Relaxed structures from a DFT study of a free-standing (110) film of 4 cation layers cut from rutile (P42/mnm) TiO2; bare

They can include metastable forms, forms that only their symmetry keeps from distorting, and reference structures, such as a clean host or a free molecule. Many lattices were held, and may come from another functional. Learned potentials proposed many of the starting structures, and made any amorphous part.

A film (16 O and 8 Ti atoms), relaxed in r2SCAN+rVV10:
24
Lattice="2.9507 0 0 0 6.4826 0 0 0 26.5" pbc="T T F"
O 0.001 3.233 7.014
Ti 1.476 3.231 8.071
O 1.477 1.214 8.208
O 1.477 5.249 8.212
Ti 0.001 6.473 8.561
O 0.002 3.232 9.565
O 0.002 6.477 10.346
Ti 0.002 3.237 11.37
O 1.477 1.958 11.587
O 1.477 4.514 11.584
Ti 1.477 6.479 11.774
O 0.002 6.477 12.907
O 0.002 3.236 13.593
Ti 1.477 3.238 14.726
O 1.477 1.273 14.915
O 1.478 5.199 14.914
Ti 0.002 6.478 15.13
O 0.002 3.236 16.154
O 0.002 6.474 16.935
Ti 0.003 3.232 17.939
O 1.478 2.009 18.289
O 1.478 4.456 18.291
Ti 1.478 6.473 18.429
O 0.003 6.475 19.486
